Relaxed structures: F-43m YNiSb(100) on P4/nmm LaSF(001)

4 cells of YNiSb(100) on 5 of LaSF(001), with [01-1] along [120]; the film is strained by +1.2% and +1.2% in the plane and −0.3% along its normal. The learned potential PET-MAD placed the film on the substrate, for up to three pairs of terminations. DFT then relaxed up to 6 Å on each side of the interface, with the rest of the substrate held and the rest of the film rigid, and the same atoms of each slab alone.

The strained slab of F-43m YNiSb(100) alone (28 Ni, 28 Sb and 28 Y atoms), relaxed in r2SCAN+rVV10:
84
Lattice="4.0386 8.0772 0 -8.0772 4.0386 0 0 0 34.56" pbc="T T F"
Ni -6.074 6.072 6.805
Ni -0.017 8.091 6.805
Sb -3.049 2.029 7.829
Sb -7.083 4.058 7.829
Sb -1.025 6.078 7.829
Sb -5.068 8.087 7.829
Y -0.109 3.09 7.877
Y -3.965 5.018 7.877
Y 2.092 7.037 7.877
Y -2.129 9.148 7.877
Ni -1.026 1.024 9.457
Ni -5.065 3.043 9.458
Ni 0.993 5.062 9.457
Ni -3.045 7.082 9.457
Y -3.05 2.024 10.993
Sb -0.025 3.048 10.994
Y -7.079 4.064 10.993
Sb -4.046 5.058 10.994
Y -1.021 6.083 10.993
Sb 2.012 7.078 10.994
Y -5.07 8.082 10.993
Sb -2.044 9.106 10.994
Ni -2.034 4.053 12.561
Ni -6.073 6.072 12.561
Ni -0.015 8.091 12.561
Ni -4.053 10.111 12.561
Sb -3.044 2.034 14.133
Y -0.015 3.043 14.133
Sb -7.082 4.053 14.133
Y -4.053 5.062 14.133
Sb -1.024 6.072 14.133
Y 2.005 7.082 14.133
Sb -5.063 8.091 14.133
Y -2.034 9.101 14.133
Ni -1.024 1.024 15.706
Ni -5.063 3.043 15.706
Ni 0.995 5.062 15.706
Ni -3.044 7.082 15.706
Y -3.044 2.034 17.279
Sb -0.015 3.043 17.279
Y -7.082 4.053 17.279
Sb -4.053 5.062 17.279
Y -1.024 6.072 17.279
Sb 2.005 7.082 17.279
Y -5.063 8.091 17.279
Sb -2.034 9.101 17.279
Ni -2.034 4.053 18.851
Ni -6.073 6.072 18.851
Ni -0.015 8.091 18.851
Ni -4.053 10.111 18.851
Sb -3.044 2.034 20.424
Y -0.015 3.043 20.424
Sb -7.082 4.053 20.424
Y -4.053 5.062 20.424
Sb -1.024 6.072 20.424
Y 2.005 7.082 20.424
Sb -5.063 8.091 20.424
Y -2.034 9.101 20.424
Ni -1.024 1.024 21.996
Ni -5.063 3.043 21.996
Ni 0.995 5.062 21.996
Ni -3.044 7.082 21.996
Y -3.036 2.032 23.555
Sb -0.008 3.052 23.551
Y -7.085 4.059 23.555
Sb -4.053 5.056 23.552
Y -1.027 6.078 23.555
Sb 2.005 7.075 23.552
Y -5.055 8.09 23.555
Sb -2.028 9.11 23.551
Ni -2.031 4.056 25.105
Ni -6.069 6.075 25.107
Ni -0.011 8.094 25.107
Ni -4.05 10.114 25.105
Sb -3.03 2.035 26.722
Y 0.032 3.129 26.664
Sb -7.086 4.062 26.722
Y -4.087 4.988 26.667
Sb -1.028 6.082 26.722
Y 1.971 7.008 26.667
Sb -5.05 8.093 26.722
Y -1.988 9.186 26.664
Ni -1.02 1.026 27.797
Ni -3.04 7.084 27.797
